Relaxed structures from a DFT study of these cases:
- MoOF4 adsorbed on amorphous WO3 with 4.1 OH per nm² (a model of tungsten's native oxide)
- the reaction O-H* + MoOF4 → O-MoOF3* + HF on amorphous WO3 with 4.1 OH per nm² (a model of tungsten's native oxide)
- the reaction MoOF4 → MoOF3* + F* on amorphous WO3 with 4.1 OH per nm² (a model of tungsten's native oxide)

They can include metastable forms and reference structures, such as a clean host or a free molecule. Learned potentials proposed many of the starting structures, and made any amorphous part.

A slab (F4H6MoO76W24), relaxed in r2SCAN+rVV10 with the first 41 atoms held:
111
Lattice="13 0 0 -6.5 11.2583 0 0 0 30" pbc="T T F"
O 9.265 6.312 6
O 4.03 7.802 6.834
O 5.083 1.396 6.901
O 6.802 7.093 6.995
W 8.525 6.497 7.505
O 9.619 2.319 7.848
W 5.19 7.299 7.954
O -4.59 11.031 8.09
O 8.461 4.839 8.161
O -3.351 7.589 8.39
W 5.209 1.922 8.495
O -0.436 8.037 8.541
O 4.078 3.421 8.591
O 6.772 2.964 8.651
O 0 2.267 8.779
O 4.562 5.848 8.786
O 1.914 5.646 9.039
W 8.707 3.062 9.056
O 5.324 8.605 9.173
O 6.236 0.538 9.312
O -2.498 9.727 9.434
O 3.776 1.086 9.534
O 7.17 6.813 9.628
W -1.751 8.041 9.59
W 3.143 4.679 9.686
W -3.952 10.958 9.659
O -5.116 9.355 10.006
O -2.032 6.262 10.066
O 8.383 1.628 10.191
O 9.856 3.882 10.182
O 2.038 3.284 10.321
W 0.402 2.379 10.408
O 1.269 0.734 10.642
W 6.707 8.163 10.662
O -0.513 4.042 10.75
W 7.045 0.512 11.014
O 11.819 1.503 11.228
O 2.555 7.682 11.188
O 1.342 10.29 11.179
O 3.686 5.254 11.291
O -0.996 8.367 11.286
O 5.693 9.829 11.333
W -1.937 4.931 11.462
O 5.272 7.292 11.636
O 5.372 0.196 11.738
O -3.499 10.412 11.776
O 9.235 5.736 12.012
O 7.739 7.886 12.198
W 5.115 11.239 12.218
O -1.005 6.109 12.442
W 3.579 7.037 12.366
O 7.265 1.65 12.522
O 3.243 1.707 12.631
O 3.463 10.977 12.704
O 10.627 3.752 12.794
W 3.882 0.164 12.945
O 0.621 2.825 12.896
W -0.728 8.163 13.174
W 8.748 6.801 13.358
O -2.712 7.702 13.382
O 1.001 8.676 13.378
O 2.371 5.997 13.466
O 3.58 8.445 13.573
O -1.377 9.705 13.646
O 12.589 -0.001 13.689
O 7.252 5.87 14.035
O 4.651 5.838 14.095
O 5.309 0.926 14.232
W 6.802 1.898 14.335
O 8.637 2.907 14.349
O 7.949 0.002 14.447
O 6.08 3.482 14.354
W 2.379 9.755 14.443
O -3.712 10.92 14.512
W 0.71 3.248 14.574
O 9.7 5.49 14.614
O 2.588 3.495 14.744
W 10.15 3.731 14.748
O 10.914 1.781 14.789
O -0.918 4.073 14.817
O -0.6 7.176 14.832
O 8.237 8.188 14.845
H -1.41 6.685 15.042
W 3.088 5.309 15.105
O 4.001 10.44 15.299
H 0.477 5.804 15.418
O 0.409 1.774 15.535
O 1.104 5.056 15.546
W 6.096 5.48 15.462
W -4.628 9.795 15.61
W 11.767 0.46 15.664
O 1.825 9.007 15.882
O 6.735 10.46 16.088
O 7.106 1.829 16.214
O 4.449 4.675 16.181
O 2.893 6.752 16.199
H 2.308 7.557 16.232
O 6.098 6.97 16.267
H 7.23 3.527 16.632
O 10.079 3.652 16.573
O 7.166 4.511 16.616
H 7.639 1.151 16.665
O -3.716 9.601 17.024
O 11.35 0.838 17.309
H 9.963 3.133 17.393
F 8.771 0.196 17.589
F 4.052 9.962 18.721
F 9.632 2.256 18.784
Mo 9.953 0.405 19.055
F 11.455 0.85 20.004
O 8.884 0.127 20.288
